Relaxed structures: P31c Si3N4(10-10) on Fd-3m Ge(110)

1 cell of Si3N4(10-10) on 2 of Ge(110), with [0001] along [001]; the film is strained by +3.3% and +0.8% in the plane and −1.3% along its normal. The learned potential PET-MAD placed the film on the substrate, for up to three pairs of terminations. DFT then relaxed up to 6 Å on each side of the interface, with the rest of the substrate held and the rest of the film rigid, and the same atoms of each slab alone.

The strained slab of P31c Si3N4(10-10) alone (48 N and 36 Si atoms), relaxed in r2SCAN+rVV10:
84
Lattice="0 5.658 0 -8.0016 0 0 0 0 32" pbc="T T F"
Si -6.361 4.645 6.694
N -6.056 0.63 6.853
N -3.249 1.311 6.974
N -5.503 3.331 7.152
N -7.993 4.759 7.157
Si -4.768 1.705 7.336
N -0.637 1.978 7.524
Si -7.592 0.717 7.762
Si -2.256 1.723 8.228
Si -0.506 3.515 8.264
N -2.113 3.428 8.909
Si -5.572 3.468 8.971
N -4.86 1.94 9.13
N -7.192 0.597 9.438
N -7.216 3.511 9.446
N -4.672 4.843 9.427
N -2.012 0.498 9.527
Si -2.943 4.667 9.813
Si -5.542 0.611 9.953
Si -0.551 0.617 10.49
Si -7.541 3.475 11.12
N -0.437 2.031 11.489
N -3.192 4.386 11.539
N -0.492 4.86 11.506
N -5.441 0.539 11.673
N -6 3.369 11.976
Si -4.81 4.646 12.214
Si -1.814 4.641 12.593
Si -5.813 1.812 12.787
Si -0.81 1.816 13.167
N -2.001 0.54 13.405
N -1.457 3.353 13.711
N -7.203 1.512 13.8
N -4.502 2.022 13.926
N -4.417 4.871 13.898
Si -3.509 0.648 14.299
Si -4.546 3.472 14.901
Si -1.524 3.48 15.444
Si -6.975 1.85 15.487
N -6.126 3.387 15.691
N -3.182 0.646 16.003
N -0.66 2.044 15.98
N -3.182 3.481 15.999
N -0.659 4.872 16.016
N -6.122 0.556 16.305
Si -6.975 4.681 16.513
Si -1.522 0.65 16.554
Si -4.546 0.644 17.102
Si -3.508 3.478 17.702
N -4.418 2.044 18.103
N -4.5 4.853 18.077
N -7.205 4.34 18.198
N -1.462 0.522 18.288
N -1.999 3.369 18.595
Si -0.809 4.646 18.833
Si -5.815 4.641 19.212
Si -1.813 1.812 19.406
Si -4.811 1.816 19.787
N -6.002 0.54 20.025
N -5.458 3.353 20.33
N -3.202 1.512 20.42
N -0.497 2.026 20.49
N -0.441 4.858 20.511
Si -7.541 0.644 20.876
Si -0.557 3.44 21.5
Si -5.551 3.426 22.041
Si -2.95 1.816 22.155
N -2.03 3.316 22.444
N -7.218 0.67 22.553
N -4.679 1.995 22.56
N -7.201 3.417 22.556
N -4.861 4.751 22.857
Si -5.572 0.611 23.008
N -2.12 0.583 23.067
Si -0.52 0.669 23.719
Si -2.268 4.535 23.753
Si -7.611 3.539 24.224
N -0.652 4.796 24.465
Si -4.775 4.511 24.654
N -5.512 0.486 24.833
N -0.008 1.915 24.83
N -3.259 4.122 25.006
N -6.077 3.454 25.141
Si -6.376 1.805 25.27

The interface (44 Ge, 4 H, 48 N and 36 Si atoms), relaxed in r2SCAN+rVV10:
132
Lattice="0 5.658 0 -8.0016 0 0 0 0 56" pbc="T T F"
H -7.991 1.942 6.855
H -3.99 1.942 6.855
H -6 5.136 6.851
H -1.999 5.136 6.851
Ge -7.998 2.852 8.097
Ge -3.997 2.852 8.097
Ge -5.997 4.229 8.096
Ge -1.997 4.229 8.096
Ge -5.998 0.001 10.068
Ge -1.997 0.001 10.068
Ge -7.998 1.418 10.068
Ge -3.997 1.418 10.068
Ge -8 2.829 12.07
Ge -3.999 2.829 12.07
Ge -5.999 4.246 12.07
Ge -1.998 4.246 12.07
Ge -6.001 0 14.071
Ge -2 0 14.071
Ge -4.001 1.415 14.071
Ge 0 1.415 14.071
Ge -4.001 2.829 16.071
Ge 0 2.829 16.071
Ge -6.001 4.244 16.071
Ge -2 4.244 16.071
Ge -6.001 0 18.072
Ge -2 0 18.072
Ge -4.001 1.415 18.072
Ge 0 1.415 18.072
Ge -4.001 2.829 20.072
Ge 0 2.829 20.072
Ge -6.001 4.244 20.072
Ge -2 4.244 20.072
Ge -6.001 0 22.073
Ge -2 0 22.073
Ge -4.001 1.415 22.073
Ge 0 1.415 22.073
Ge -3.993 2.898 24.034
Ge -6.047 4.236 24.048
Ge -0.011 2.796 24.069
Ge -1.96 4.268 24.141
Ge -3.998 1.285 25.843
Ge -6.041 5.634 26.039
Ge -0.028 1.487 26.126
Ge -1.988 0 26.209
Ge -4.209 2.308 27.993
Ge -7.894 3.079 28.009
Ge -5.766 4.234 28.03
Ge -1.506 4.806 28.545
N -2.617 1.839 29.182
N -0.136 0.301 29.258
N -5.225 1.471 29.391
Si -6.399 0.184 29.617
Si -0.921 1.786 29.672
Si -3.816 1.665 30.396
Si -2.749 4.562 30.852
N -3.72 3.152 31.281
N -6.483 5.531 31.323
N -3.709 0.258 31.364
N -0.769 1.69 31.432
N -1.255 4.484 31.767
Si -0.097 0.134 31.955
Si -5.11 0.09 32.39
Si -1.1 2.947 32.588
Si -4.107 2.946 32.97
N -5.284 1.655 33.196
N -4.802 4.459 33.508
N -2.499 2.664 33.591
N -7.698 0.332 33.655
N -7.791 3.143 33.72
Si -6.8 1.769 34.086
Si -7.842 4.601 34.684
Si -4.821 4.605 35.232
Si -2.271 2.976 35.275
N -1.421 4.512 35.48
N -3.956 0.34 35.805
N -6.479 1.772 35.791
N -3.957 3.17 35.768
N -6.479 4.607 35.788
N -1.418 1.682 36.093
Si -2.271 0.148 36.302
Si -4.819 1.776 36.342
Si -7.844 1.77 36.89
Si -6.805 4.604 37.491
N -7.797 0.321 37.866
N -7.715 3.17 37.892
N -2.5 5.466 37.987
N -4.759 1.648 38.076
N -5.296 4.495 38.384
Si -4.106 0.114 38.622
Si -1.11 0.109 39
Si -5.11 2.938 39.195
Si -0.106 2.942 39.575
N -1.297 1.666 39.813
N -0.754 4.479 40.118
N -6.499 2.637 40.208
N -3.713 0.339 40.306
N -3.798 3.148 40.334
Si -2.805 1.773 40.707
Si -3.842 4.598 41.308
Si -6.271 2.976 41.895
Si -0.82 4.605 41.852
N -5.422 4.512 42.099
N -7.957 0.34 42.424
N -2.478 1.772 42.411
N -7.958 3.17 42.387
N -2.478 4.607 42.407
N -5.418 1.682 42.713
Si -6.271 0.148 42.921
Si -0.819 1.776 42.962
Si -3.843 1.77 43.51
Si -2.804 4.599 44.097
N -3.799 0.311 44.477
N -3.692 3.151 44.517
N -6.511 5.491 44.609
N -0.768 1.668 44.705
N -1.3 4.498 44.981
Si -0.137 0.107 45.227
Si -5.095 0.061 45.609
Si -1.102 2.98 45.847
Si -4.048 2.949 46.204
N -5.245 1.649 46.438
N -4.727 4.464 46.714
N -7.751 0.395 46.888
Si -6.851 1.811 46.911
N -2.471 2.708 46.885
N -7.688 3.237 46.872
Si -7.777 4.701 48.075
Si -2.44 3.535 48.439
Si -5.02 4.37 48.463
N -1.25 4.545 48.778
N -6.431 4.893 49.008
N -3.914 3.402 49.143

The strained slab of P31c Si3N4(10-10) alone (48 N and 36 Si atoms), relaxed in r2SCAN+rVV10:
84
Lattice="0 5.658 0 -8.0016 0 0 0 0 33.6" pbc="T T F"
N -7.912 0.606 6.742
N -2.443 2.08 6.895
N -5.252 1.722 7.116
Si -1.033 1.544 7.425
Si -6.45 0.729 7.462
Si -3.786 1.88 7.833
N -3.694 0.414 9.018
N -3.756 3.237 9.01
Si -2.85 4.649 8.96
N -6.478 5.548 9.003
N -0.739 1.63 9.18
N -1.243 4.476 9.451
Si -0.052 0.117 9.691
Si -5.107 0.152 10.041
Si -1.108 2.892 10.282
Si -4.142 2.948 10.669
N -5.306 1.674 10.911
N -4.781 4.507 11.195
N -2.517 2.674 11.292
N -7.696 0.318 11.383
N -7.812 3.137 11.426
Si -6.812 1.767 11.794
Si -7.849 4.592 12.395
Si -4.828 4.618 12.934
Si -2.278 2.989 12.977
N -1.428 4.525 13.181
N -3.963 0.353 13.506
N -6.486 1.785 13.493
N -3.964 3.183 13.47
N -6.486 4.62 13.489
N -1.425 1.695 13.795
Si -2.278 0.161 14.003
Si -4.827 1.789 14.044
Si -7.851 1.783 14.592
Si -6.812 4.617 15.192
N -7.805 0.334 15.567
N -7.722 3.183 15.593
N -2.507 5.479 15.688
N -4.766 1.661 15.777
N -5.303 4.508 16.085
Si -4.114 0.127 16.323
Si -1.118 0.122 16.702
Si -5.117 2.951 16.896
Si -0.113 2.955 17.276
N -1.304 1.679 17.515
N -0.761 4.492 17.82
N -6.506 2.65 17.91
N -3.72 0.352 18.007
N -3.805 3.161 18.035
Si -2.812 1.786 18.408
Si -3.85 4.611 19.01
Si -6.279 2.989 19.596
Si -0.827 4.618 19.553
N -5.429 4.525 19.8
N -7.964 0.353 20.126
N -2.486 1.785 20.113
N -7.965 3.183 20.089
N -2.485 4.62 20.109
N -5.426 1.695 20.414
Si -6.279 0.161 20.623
Si -0.826 1.789 20.663
Si -3.85 1.783 21.211
Si -2.811 4.612 21.798
N -3.807 0.324 22.178
N -3.699 3.165 22.219
N -6.519 5.504 22.31
N -0.776 1.681 22.407
N -1.307 4.511 22.682
Si -0.145 0.12 22.928
Si -5.103 0.074 23.31
Si -1.109 2.993 23.549
Si -4.056 2.962 23.905
N -5.253 1.662 24.14
N -4.734 4.477 24.415
N -7.758 0.408 24.589
Si -6.859 1.824 24.613
N -2.478 2.721 24.586
N -7.695 3.25 24.573
Si -7.785 4.714 25.777
Si -2.447 3.548 26.14
Si -5.027 4.383 26.165
N -1.258 4.558 26.48
N -6.438 4.906 26.709
N -3.921 3.415 26.845
